Relaxed structures from a DFT study of N on O's site in amorphous In-Zn oxide (In:Zn = 5:1)

They can include metastable forms and reference structures, such as a clean host or a free molecule. Learned potentials proposed many of the starting structures, and made any amorphous part.

A periodic cell (In60O102Zn12), relaxed in r2SCAN:
174
Lattice="13.2563 0 0 0 13.2563 0 0 0 13.2563" pbc="T T T"
O 2.493 1.947 0.048
O 9.959 1.536 0.181
In 11.897 6.143 0.173
In 1.406 8.464 0.211
O 3.144 12.404 0.199
In 1.128 3.497 0.54
O 10.698 11.971 0.615
In 11.832 0.688 0.885
O 7.234 7.306 0.881
O 11.438 8.137 0.898
O 3.049 9.653 0.898
In 4.075 5.153 0.998
O 9.798 5.986 0.96
O 0.126 10.005 1.012
O 7.772 3.557 1.124
O 0.577 13.067 1.131
In 4.177 1.078 1.172
Zn 9.328 8.103 1.158
In 1.697 11.328 1.431
In 6.343 11.12 1.556
O 13.115 2.345 1.815
In 9.26 2.283 2.036
O 4.749 3.177 1.993
O 2.305 4.442 1.953
O 12.812 5.359 2.093
O 1.246 7.837 2.306
O 4.419 6.724 2.421
O 5.287 12.896 2.375
O 7.999 11.763 2.636
O 10.64 0.674 2.718
In 3.517 8.86 2.73
In 10.093 11.728 2.715
Zn 1.279 5.967 2.803
In 12.433 8.544 2.774
O 5.6 9.517 2.834
O 2.946 1.216 2.918
In 6.622 7.266 2.869
In 0.89 0.789 2.999
In 6.579 3.626 2.962
O 8.713 7.797 3.017
O 10.693 9.778 2.976
O 10.267 3.78 3.14
In 9.619 5.796 3.076
O 7.597 1.83 3.266
In 12.325 3.698 3.283
O 2.617 11.013 3.303
O 7.554 5.374 3.404
In 3.281 3.378 3.565
O 12.958 12.365 3.627
In 7.025 13.182 3.801
O 11.221 7.097 4.04
In 3.877 12.795 4.131
O 12.986 1.861 4.448
O 2.304 5.262 4.391
O 5.059 4.299 4.484
O 3.037 8.247 4.597
In 9.69 8.747 4.597
In 11.498 0.34 4.717
In 4.049 6.436 4.708
O 13.088 9.26 4.728
In 0.99 11.148 4.73
O 5.93 7.45 4.829
O 10.229 12.012 4.8
O 5.614 11.761 4.883
In 5.945 9.629 5.008
O 2.026 12.957 5.082
O 12.573 4.584 5.222
O 2.313 2.717 5.303
O 7.991 9.811 5.322
O 4.838 0.957 5.54
Zn 1.394 8.226 5.485
O 7.896 0.082 5.692
O 8.045 3.729 6.041
In 11.751 6.446 6.033
In 0.978 1.171 6.112
In 1.3 4.483 6.139
O 10.603 1.697 6.184
In 6.161 4.758 6.176
O 9.586 6.993 6.184
In 8.973 11.413 6.335
Zn 11.659 3.32 6.512
O 0.939 6.571 6.484
O 10.334 9.668 6.525
O 1.394 10.085 6.548
O 12.764 12.944 6.626
In 8.486 1.836 6.727
O 4.701 9.312 6.65
In 3.749 2.237 6.763
O 4.349 6.112 6.826
In 5.971 12.853 6.762
In 12.406 9.727 6.888
In 8.956 5.203 7.239
O 0.081 2.711 7.273
O 10.998 4.863 7.489
O 7.068 6.083 7.469
O 5.184 3.477 7.559
O 12.141 7.8 7.625
In 5.554 7.674 7.724
O 2.429 0.963 7.824
O 2.426 3.816 7.847
In 9.105 8.295 7.791
In 3.146 10.158 7.827
O 7.393 11.625 7.764
In 11.27 0.615 7.964
O 6.945 1.07 8.034
O 4.64 11.828 8.057
O 10.055 12.123 8.15
Zn 0.538 12.357 8.267
O 7.178 8.763 8.387
In 0.724 7.104 8.503
In 3.893 5.039 8.636
O 9.515 1.514 8.691
O 12.607 10.785 8.699
In 1.202 2.254 9.045
O 7.835 3.816 8.999
O 9.262 6.381 9.123
O 1.713 8.804 9.101
In 6.191 10.517 9.145
O 2.057 11.536 9.101
In 6.12 2.591 9.231
O 12.888 0.642 9.277
O 4.524 9.186 9.269
In 8.344 12.966 9.259
In 3.606 12.94 9.529
O 13.097 5.684 9.643
O 5.327 6.353 9.596
O 9.734 9.116 9.574
In 11.092 5.442 9.713
O 2.492 6.244 9.761
In 10.784 10.817 9.785
In 7.335 5.718 9.876
O 5.022 1.139 10.152
O 4.659 3.858 10.326
O 10.94 3.474 10.4
In 0.722 10.275 10.401
O 7.671 11.284 10.437
In 9.043 2.74 10.462
In 3.318 8.049 10.48
O 2.365 0.975 10.643
O 1.111 3.295 10.77
O 4.836 11.786 10.946
O 10.382 12.559 10.929
O 7.958 0.963 11.036
Zn 12.232 13.152 10.995
In 9.517 7.944 11.228
O 12 9.762 11.237
In 1.189 5.349 11.259
Zn 12.441 2.963 11.428
In 3.568 2.522 11.507
Zn 4.686 5.525 11.474
O 7.631 7.003 11.54
Zn 6.054 0.063 11.615
O 7.844 4.077 11.618
O 10.819 6.417 11.582
O 0.394 11.96 11.596
O 2.29 9.519 11.688
O 4.308 7.343 12.19
Zn 7.666 10.513 12.188
O 12.726 1.27 12.307
In 1.474 0.264 12.431
In 3.975 10.666 12.447
O 2.928 4.611 12.466
O 0.573 6.915 12.527
In 9.13 13.095 12.567
O 5.301 1.644 12.75
O 12.91 4.399 12.673
Zn 6.07 7.891 12.737
O 9.251 9.399 12.803
Zn 6.566 3.085 12.873
O 5.758 4.958 13.057
O 5.928 9.903 13.053
O 7.265 12.298 13.098
In 7.971 5.479 13.249
In 11.493 10.094 13.204

A periodic cell (In60NO101Zn12, charge +1), relaxed in r2SCAN:
174
Lattice="13.2563 0 0 0 13.2563 0 0 0 13.2563" pbc="T T T"
In 8.063 5.558 0.036
In 11.492 10.14 0.019
O 2.414 2.085 0.105
O 3.238 12.35 0.058
O 10.042 1.61 0.234
In 11.867 6.107 0.259
In 1.383 8.442 0.322
In 0.901 3.547 0.738
O 10.726 12.014 0.71
O 7.368 7.399 0.943
O 11.39 8.154 0.939
O 2.978 9.658 0.948
In 11.873 0.682 0.961
In 4.138 5.098 1.023
In 4.18 1.169 1.145
O 9.844 5.969 1.113
O 0.119 9.993 1.107
O 7.75 3.673 1.178
O 0.673 13.129 1.172
Zn 9.332 8.17 1.291
In 1.722 11.37 1.326
In 6.354 11.244 1.539
O 13.02 2.28 1.93
O 2.343 4.436 1.928
O 3.805 7.176 1.919
O 4.787 3.174 1.965
In 9.26 2.337 2.054
O 12.912 5.139 2.051
O 5.286 12.959 2.386
O 1.082 7.853 2.689
O 7.96 11.775 2.734
O 10.579 0.702 2.784
Zn 1.321 5.939 2.77
N 4.745 6.326 2.773
In 12.352 8.612 2.821
O 5.623 9.548 2.788
In 10.074 11.779 2.813
O 2.964 1.268 2.887
In 6.674 7.241 2.948
In 3.506 9.085 2.886
In 6.571 3.674 3.014
O 10.626 9.796 3.017
In 0.905 0.782 3.089
O 10.231 3.794 3.232
In 9.593 5.8 3.222
O 8.69 7.815 3.174
O 7.601 1.877 3.26
O 2.577 11.074 3.291
In 12.27 3.651 3.411
In 3.31 3.408 3.57
O 12.836 12.386 3.593
O 7.547 5.388 3.666
In 6.999 0.016 3.827
O 11.239 7.099 4.096
In 3.834 12.859 4.106
O 2.31 5.298 4.422
O 12.964 1.872 4.522
O 5.107 3.987 4.601
In 9.768 8.752 4.714
In 0.885 11.202 4.684
In 11.462 0.384 4.783
In 4.043 6.496 4.818
O 3.089 8.405 4.81
O 13.081 9.291 4.842
In 6.21 9.806 4.789
O 5.523 11.737 4.91
O 10.258 12.01 4.894
O 1.912 13.07 4.931
Zn 1.253 7.926 4.975
O 2.285 2.731 5.285
O 12.547 4.583 5.285
O 5.858 7.821 5.25
O 8.129 9.904 5.332
O 4.83 0.923 5.516
O 7.871 0.064 5.709
O 8.153 3.681 6.085
In 11.777 6.449 6.107
In 0.95 1.2 6.173
In 1.302 4.474 6.16
In 6.213 4.522 6.237
O 9.609 7 6.247
O 10.61 1.719 6.272
O 0.884 6.578 6.417
In 9.006 11.453 6.438
Zn 11.671 3.322 6.617
O 10.366 9.675 6.649
In 3.742 2.249 6.714
O 1.182 10.666 6.682
O 12.688 13.036 6.681
In 8.519 1.797 6.776
O 4.415 5.972 6.814
In 5.926 12.847 6.778
In 12.449 9.734 6.986
O 0.121 2.774 7.342
In 9.006 5.178 7.282
In 5.739 7.53 7.441
O 7.089 5.923 7.481
O 5.201 3.34 7.637
O 11.05 4.892 7.571
O 12.162 7.803 7.708
O 2.437 0.962 7.788
In 2.87 10.316 7.837
O 7.3 11.585 7.767
O 2.466 3.848 7.854
In 9.176 8.27 7.897
O 4.49 11.743 7.904
O 6.95 1.043 8.011
In 11.258 0.626 8.083
Zn 0.508 12.322 8.221
O 7.166 8.745 8.283
O 9.979 12.148 8.254
O 4.395 8.93 8.386
In 0.794 7.098 8.464
In 3.963 4.981 8.714
O 9.492 1.498 8.753
O 12.553 10.817 8.813
O 1.637 8.912 9.013
In 1.292 2.235 9.068
O 7.765 3.721 9.089
In 6.114 10.411 9.104
O 9.272 6.344 9.155
O 12.929 0.673 9.347
In 6.072 2.402 9.333
O 1.966 11.618 9.272
In 8.211 12.973 9.308
O 2.546 6.348 9.726
O 5.385 6.255 9.685
O 9.637 9.152 9.683
In 3.686 12.757 9.674
In 11.137 5.475 9.773
O 13.135 5.815 9.751
In 10.734 10.833 9.854
In 7.384 5.634 9.989
O 5.429 0.533 10.145
In 3.401 8.254 10.183
O 4.674 3.64 10.297
O 11.013 3.476 10.37
O 7.553 11.297 10.443
In 9.098 2.778 10.485
In 0.655 10.286 10.509
O 4.484 10.829 10.503
O 2.558 1.002 10.673
O 1.28 3.364 10.776
O 10.464 12.552 11.026
O 8.086 1.02 11.117
Zn 12.309 13.149 11.057
In 1.228 5.453 11.317
O 11.936 9.726 11.313
Zn 12.502 2.941 11.408
In 9.613 8.011 11.367
Zn 4.699 5.885 11.518
In 3.345 2.8 11.602
O 7.73 7.044 11.58
O 7.94 4.15 11.684
O 10.812 6.397 11.666
O 2.139 9.315 11.695
Zn 6.298 0.307 11.849
O 0.403 11.938 11.781
O 4.551 7.921 11.897
Zn 7.721 10.604 12.193
In 1.553 0.307 12.431
O 12.794 1.296 12.356
O 3.103 4.914 12.353
In 3.999 10.314 12.441
O 12.906 4.4 12.614
In 9.252 13.156 12.627
O 5.273 1.813 12.714
Zn 6.287 8.011 12.733
O 0.599 6.789 12.84
Zn 6.532 3.268 12.882
O 9.265 9.503 12.88
O 5.791 5.178 13.011
O 6.027 10.023 13.123
O 7.332 12.434 13.135

A periodic cell (In60NO101Zn12, charge +1), relaxed in HSE06:
174
Lattice="13.2563 0 0 0 13.2563 0 0 0 13.2563" pbc="T T T"
In 8.071 5.542 0.027
In 11.478 10.137 0.002
O 2.41 2.09 0.119
O 3.211 12.344 0.059
In 11.886 6.139 0.217
O 10.038 1.584 0.261
In 1.34 8.452 0.313
O 10.72 12.004 0.713
In 0.916 3.58 0.778
O 7.375 7.373 0.925
O 11.397 8.166 0.935
O 2.969 9.661 0.932
In 11.876 0.683 0.98
In 4.141 5.096 1.036
O 0.103 10.048 1.042
O 9.864 5.97 1.076
In 4.177 1.196 1.172
O 7.767 3.673 1.187
O 0.664 13.129 1.181
Zn 9.341 8.162 1.266
In 1.717 11.37 1.322
In 6.343 11.247 1.542
O 13.04 2.288 1.942
O 3.866 7.143 1.939
O 4.796 3.179 1.991
O 2.368 4.447 1.953
In 9.275 2.338 2.061
O 12.95 5.151 2.059
O 1.075 7.867 2.433
O 5.288 12.967 2.391
O 7.958 11.791 2.712
O 10.593 0.687 2.783
Zn 1.355 5.997 2.806
N 4.776 6.33 2.804
In 12.379 8.602 2.813
In 3.488 9.071 2.84
O 5.599 9.574 2.784
In 10.064 11.766 2.809
O 2.964 1.261 2.912
In 6.704 7.195 2.922
In 6.593 3.666 3.022
O 10.641 9.796 3.018
In 0.916 0.788 3.089
O 7.614 1.867 3.244
O 10.271 3.798 3.207
In 9.626 5.8 3.173
O 8.693 7.81 3.153
O 2.565 11.082 3.276
In 12.302 3.674 3.409
In 3.334 3.432 3.596
O 7.601 5.372 3.623
O 12.874 12.413 3.632
In 7.011 0.013 3.819
O 11.229 7.091 4.087
In 3.839 12.85 4.115
O 2.346 5.295 4.429
O 12.966 1.872 4.522
O 5.154 3.957 4.608
O 3.079 8.385 4.731
In 9.763 8.757 4.687
In 0.908 11.203 4.687
In 11.465 0.388 4.764
In 4.046 6.526 4.83
O 13.028 9.322 4.786
In 6.204 9.802 4.769
O 5.534 11.738 4.907
O 10.249 12.035 4.885
O 1.938 13.035 4.99
O 2.289 2.738 5.289
O 12.588 4.615 5.284
O 5.819 7.864 5.316
O 8.13 9.923 5.278
Zn 1.331 8.249 5.429
O 4.796 0.893 5.557
O 7.861 0.08 5.704
O 8.139 3.67 6.128
In 11.785 6.463 6.087
In 0.937 1.2 6.163
In 1.331 4.508 6.152
O 9.613 7.035 6.249
O 10.621 1.704 6.273
In 6.188 4.487 6.279
In 8.992 11.456 6.412
O 0.967 6.606 6.492
O 1.351 10.201 6.514
Zn 11.68 3.336 6.603
O 10.341 9.686 6.63
In 3.708 2.22 6.725
O 12.74 12.983 6.708
In 8.513 1.789 6.794
O 4.417 5.96 6.819
In 5.928 12.836 6.778
In 12.407 9.772 6.966
In 9.002 5.219 7.231
O 0.115 2.771 7.322
O 11.031 4.91 7.532
O 7.082 5.912 7.46
In 5.732 7.516 7.471
O 5.157 3.308 7.643
O 12.192 7.828 7.642
O 7.303 11.574 7.746
O 2.38 0.986 7.803
O 2.444 3.864 7.852
In 9.151 8.287 7.883
In 2.897 10.302 7.875
O 4.505 11.734 7.933
O 6.943 1.022 8.021
In 11.238 0.603 8.051
O 9.975 12.134 8.245
O 7.158 8.744 8.289
O 4.396 8.913 8.447
Zn 0.485 12.45 8.372
In 0.767 7.111 8.511
O 9.486 1.482 8.742
In 3.942 4.974 8.718
O 12.578 10.832 8.769
In 1.265 2.294 9.045
O 7.704 3.678 9.123
O 9.25 6.311 9.138
O 1.633 8.903 9.072
In 6.104 10.417 9.096
O 1.974 11.623 9.219
In 6.031 2.38 9.332
In 8.209 12.956 9.301
O 12.864 0.736 9.356
O 13.107 5.788 9.733
O 5.392 6.198 9.679
O 2.536 6.336 9.75
O 9.712 9.117 9.654
In 3.693 12.748 9.714
In 11.11 5.462 9.768
In 10.757 10.825 9.838
In 7.381 5.597 9.991
O 5.422 0.539 10.165
In 3.376 8.234 10.222
O 4.62 3.61 10.288
O 10.972 3.486 10.403
O 7.555 11.272 10.413
In 9.07 2.762 10.472
In 0.672 10.291 10.514
O 4.492 10.865 10.529
O 2.555 0.991 10.689
O 1.254 3.357 10.773
O 10.454 12.517 11.03
O 8.111 0.994 11.116
Zn 12.277 13.169 11.075
In 1.211 5.443 11.309
In 9.569 7.994 11.338
O 11.968 9.786 11.3
Zn 12.47 2.953 11.449
Zn 4.68 5.852 11.518
In 3.306 2.797 11.605
O 10.806 6.419 11.638
O 7.718 7.018 11.566
O 7.941 4.141 11.692
O 2.155 9.345 11.704
O 0.438 11.993 11.691
Zn 6.312 0.326 11.865
O 4.546 7.874 11.89
Zn 7.696 10.607 12.182
In 1.544 0.322 12.447
O 12.771 1.294 12.378
O 3.075 4.894 12.372
In 3.981 10.349 12.452
O 12.927 4.406 12.642
In 9.264 13.145 12.633
O 0.543 6.858 12.704
Zn 6.269 7.998 12.736
O 5.281 1.8 12.752
O 9.264 9.483 12.841
Zn 6.528 3.268 12.909
O 5.777 5.163 13.024
O 6.006 10.028 13.128
O 7.352 12.415 13.126

A periodic cell (In60O102Zn12), relaxed in HSE06:
174
Lattice="13.2563 0 0 0 13.2563 0 0 0 13.2563" pbc="T T T"
O 2.47 1.948 0.066
O 9.929 1.506 0.209
In 11.902 6.16 0.163
In 1.361 8.477 0.241
O 3.087 12.405 0.267
In 1.131 3.531 0.534
O 10.679 11.952 0.626
In 11.804 0.683 0.867
O 9.791 5.986 0.934
O 7.226 7.285 0.876
O 11.423 8.155 0.9
O 3.002 9.641 0.932
In 4.066 5.141 0.999
O 0.105 10.031 1.004
O 7.769 3.553 1.128
Zn 9.314 8.092 1.134
O 0.525 13.064 1.116
In 4.144 1.071 1.194
In 1.653 11.339 1.484
In 6.344 11.156 1.558
O 13.098 2.372 1.787
In 9.258 2.278 2.046
O 4.738 3.169 2.02
O 2.307 4.441 1.962
O 12.805 5.346 2.084
O 1.154 7.839 2.317
O 4.431 6.721 2.401
O 5.282 12.918 2.388
O 7.987 11.81 2.634
O 10.669 0.663 2.719
In 3.571 8.887 2.735
In 10.065 11.731 2.722
Zn 1.268 5.972 2.805
In 12.407 8.562 2.794
O 5.604 9.57 2.833
In 0.867 0.851 2.925
In 6.639 7.238 2.863
O 2.918 1.197 2.951
In 6.58 3.626 2.954
In 9.625 5.795 3.04
O 8.721 7.786 3.005
O 10.689 9.795 3.01
O 10.27 3.785 3.116
O 7.597 1.839 3.26
In 12.319 3.708 3.273
O 2.627 11.043 3.315
O 7.572 5.363 3.376
In 3.291 3.397 3.58
O 13.089 12.417 3.683
In 7.014 13.206 3.816
O 11.213 7.096 4.043
In 3.881 12.806 4.162
O 13.01 1.873 4.429
O 2.326 5.261 4.394
O 5.085 4.311 4.483
O 3.034 8.226 4.553
In 9.679 8.733 4.594
In 11.54 0.338 4.708
In 4.069 6.44 4.701
O 13.098 9.305 4.746
O 5.921 7.49 4.783
In 1.064 11.159 4.786
O 10.256 12.034 4.794
O 5.624 11.78 4.894
In 5.971 9.65 4.999
O 12.587 4.593 5.211
O 2.334 2.712 5.3
O 8.01 9.845 5.266
O 2.158 12.867 5.307
Zn 1.406 8.225 5.484
O 4.863 0.971 5.559
O 7.907 0.095 5.688
In 11.749 6.433 6.025
In 1.003 1.149 6.084
O 8.052 3.704 6.075
In 1.313 4.481 6.129
O 10.625 1.684 6.184
In 6.156 4.697 6.201
O 9.598 7 6.191
In 8.993 11.416 6.31
Zn 11.685 3.314 6.512
O 0.968 6.563 6.493
O 10.332 9.665 6.523
O 1.442 10.032 6.561
O 12.777 12.952 6.615
In 8.506 1.819 6.74
O 4.753 9.322 6.657
In 3.737 2.217 6.773
O 4.369 6.101 6.812
In 5.981 12.86 6.769
In 12.409 9.72 6.859
O 0.118 2.702 7.234
In 8.962 5.211 7.215
O 7.075 6.053 7.426
O 10.994 4.861 7.473
O 5.162 3.452 7.569
O 12.16 7.798 7.58
In 5.576 7.641 7.7
O 7.418 11.62 7.721
O 2.429 3.837 7.83
In 9.147 8.288 7.8
In 3.177 10.165 7.826
In 11.267 0.587 7.943
O 2.432 0.988 7.859
O 6.956 1.056 8.044
O 4.675 11.832 8.097
O 10.055 12.108 8.157
O 7.204 8.735 8.325
Zn 0.545 12.362 8.269
In 0.73 7.12 8.491
In 3.886 5.04 8.634
O 9.523 1.493 8.683
O 12.618 10.767 8.67
In 1.198 2.266 9.028
O 7.8 3.791 9.019
In 6.215 10.471 9.042
O 9.26 6.356 9.11
O 1.711 8.8 9.127
O 2.076 11.533 9.081
In 6.099 2.573 9.227
O 12.872 0.646 9.252
O 4.536 9.169 9.256
In 8.338 12.948 9.252
O 5.357 6.314 9.561
O 9.732 9.115 9.588
In 3.6 12.937 9.566
In 11.09 5.443 9.72
O 13.078 5.756 9.66
O 2.505 6.248 9.776
In 10.816 10.797 9.771
In 7.345 5.691 9.877
O 5.029 1.133 10.163
O 4.626 3.844 10.326
In 9.026 2.729 10.447
O 10.901 3.495 10.416
In 0.744 10.284 10.398
O 7.556 11.302 10.409
In 3.311 8.068 10.482
O 2.368 1.001 10.669
O 1.038 3.322 10.719
O 10.382 12.508 10.94
O 7.989 0.944 11.028
Zn 12.228 13.153 10.974
O 4.727 11.845 11.05
In 1.176 5.358 11.249
In 9.499 7.935 11.232
O 12.026 9.794 11.242
Zn 12.421 2.974 11.432
In 3.585 2.504 11.531
Zn 4.671 5.514 11.462
O 7.639 6.975 11.532
O 0.425 11.989 11.541
Zn 6.034 0.041 11.626
O 7.841 4.062 11.625
O 10.829 6.445 11.572
O 2.282 9.512 11.71
O 4.322 7.338 12.148
Zn 7.616 10.515 12.162
O 12.69 1.263 12.299
In 1.456 0.273 12.439
O 2.896 4.593 12.478
In 3.923 10.677 12.504
O 0.585 6.908 12.555
In 9.133 13.083 12.556
O 12.911 4.414 12.67
O 5.276 1.639 12.777
Zn 6.054 7.897 12.751
O 9.223 9.394 12.776
Zn 6.556 3.078 12.884
O 5.735 4.945 13.059
O 5.891 9.922 13.082
O 7.282 12.288 13.093
In 7.959 5.463 13.241
In 11.477 10.094 13.195

A periodic cell (In60O102Zn12), relaxed in r2SCAN:
174
Lattice="13.2563 0 0 0 13.2563 0 0 0 13.2563" pbc="T T T"
In 11.514 10.085 0.005
O 2.375 2.024 0.137
In 11.898 6.17 0.113
In 1.596 8.441 0.135
O 10.007 1.571 0.192
O 3.201 12.425 0.168
In 1.038 3.642 0.704
O 10.696 11.971 0.653
In 3.984 5.676 0.785
O 7.135 7.352 0.812
In 11.849 0.678 0.911
O 9.754 6.035 0.928
O 11.462 8.108 0.923
O 3.161 9.671 0.882
O 0.203 9.938 0.983
O 7.775 3.549 1.072
Zn 9.284 8.106 1.13
O 0.581 13.02 1.134
In 4.131 1.051 1.151
In 1.777 11.308 1.336
In 6.363 11.209 1.661
O 13.074 2.324 1.839
O 2.527 4.567 1.861
In 9.261 2.297 2.039
O 12.997 5.199 2.007
O 4.824 2.855 2.082
O 1.403 7.829 2.301
O 4.446 6.876 2.53
O 5.267 12.892 2.492
O 10.607 0.684 2.737
In 12.517 8.583 2.706
Zn 1.358 5.964 2.799
In 6.593 7.366 2.839
In 3.468 8.939 2.812
In 10.021 11.767 2.76
O 2.881 1.158 2.916
In 6.566 3.665 2.853
O 5.635 9.505 2.851
O 10.744 9.835 2.932
O 7.915 11.814 2.882
In 0.854 0.749 2.993
O 8.678 7.886 3.013
O 10.251 3.849 3.094
In 9.574 5.853 3.054
O 7.636 1.914 3.324
In 12.292 3.688 3.312
O 2.576 10.985 3.287
O 7.494 5.463 3.355
In 3.341 3.332 3.518
O 12.871 12.371 3.624
In 6.904 0.096 3.947
O 11.237 7.096 3.979
In 3.821 12.784 4.176
O 5.076 4.408 4.344
O 12.938 1.864 4.434
O 2.289 5.206 4.37
In 9.811 8.786 4.56
O 13.14 9.209 4.642
In 11.453 0.333 4.748
In 4.02 6.412 4.678
In 0.909 11.132 4.676
O 3.128 8.324 4.768
O 10.178 12.016 4.847
In 6.162 9.764 4.864
O 5.882 7.68 5.067
O 5.431 11.646 5.128
O 1.952 12.919 5.072
O 12.564 4.595 5.208
O 2.394 2.671 5.324
O 8.116 9.794 5.362
O 4.893 0.891 5.511
Zn 1.374 8.174 5.453
O 7.805 0.063 5.805
O 8.101 3.654 6.012
In 11.764 6.441 6.005
In 0.899 1.192 6.056
In 1.332 4.42 6.146
In 6.17 4.551 6.091
O 9.592 6.971 6.134
O 10.596 1.695 6.221
In 8.933 11.442 6.399
Zn 11.635 3.329 6.511
O 0.978 6.524 6.471
O 10.393 9.665 6.525
O 1.29 10.095 6.533
O 12.692 12.952 6.623
O 4.362 5.942 6.714
In 8.534 1.801 6.818
In 3.701 2.024 6.905
In 12.417 9.751 7.012
In 5.852 12.842 7.015
O 0.079 2.802 7.231
In 8.96 5.172 7.202
In 5.679 7.509 7.308
O 7.034 5.91 7.42
O 5.17 3.433 7.48
O 10.997 4.873 7.485
O 12.176 7.774 7.602
In 9.139 8.278 7.739
O 2.053 0.799 7.784
O 2.449 3.721 7.896
In 2.867 10.105 7.911
O 7.329 11.56 7.86
In 11.268 0.563 7.997
O 7.129 8.707 8.146
O 7.15 0.992 8.189
O 4.592 11.386 8.16
O 10.023 12.085 8.179
O 4.174 8.562 8.276
Zn 0.589 12.484 8.301
O 4.658 0.962 8.489
In 0.776 7.064 8.488
In 3.932 4.978 8.599
O 9.605 1.487 8.799
O 12.603 10.878 8.769
In 1.148 2.272 9.023
O 7.814 3.732 8.974
In 6.051 2.471 9.123
O 9.239 6.356 9.076
O 1.568 8.821 9.165
O 2.004 11.528 9.223
O 12.857 0.696 9.336
In 6.233 10.293 9.261
In 8.372 12.891 9.366
O 9.702 9.098 9.538
O 13.109 5.643 9.609
In 3.602 12.83 9.563
In 11.091 5.44 9.69
O 5.32 6.187 9.719
O 2.534 6.253 9.709
In 10.764 10.793 9.822
In 7.358 5.629 9.88
O 4.678 3.578 10.288
In 3.579 8.016 10.324
In 9.013 2.734 10.471
O 10.906 3.516 10.474
In 0.693 10.253 10.5
O 7.757 11.181 10.51
O 2.505 0.973 10.683
O 1.149 3.277 10.777
O 5.215 9.251 10.855
O 10.385 12.558 10.938
O 4.936 12.133 11.038
Zn 12.243 13.139 11.021
O 7.911 0.944 11.106
In 1.189 5.382 11.224
In 9.497 7.957 11.222
O 11.96 9.754 11.279
Zn 4.75 5.399 11.441
Zn 12.427 2.951 11.455
O 10.852 6.471 11.53
O 7.629 7.002 11.498
In 3.303 2.697 11.6
O 7.793 4.105 11.597
O 2.4 9.482 11.619
O 0.394 11.956 11.672
Zn 6.202 0.047 11.906
O 12.729 1.263 12.321
O 2.937 4.695 12.331
Zn 7.694 10.522 12.292
In 4.161 10.606 12.303
In 1.492 0.29 12.445
O 4.189 7.177 12.44
Zn 6.028 8.037 12.535
O 5.214 1.64 12.614
O 12.913 4.427 12.63
O 0.603 6.911 12.565
In 9.215 13.113 12.601
O 9.292 9.387 12.829
Zn 6.485 3.077 12.863
O 5.699 4.904 13.123
In 7.888 5.516 13.238
O 6.023 10.025 13.249
O 7.391 12.353 13.244
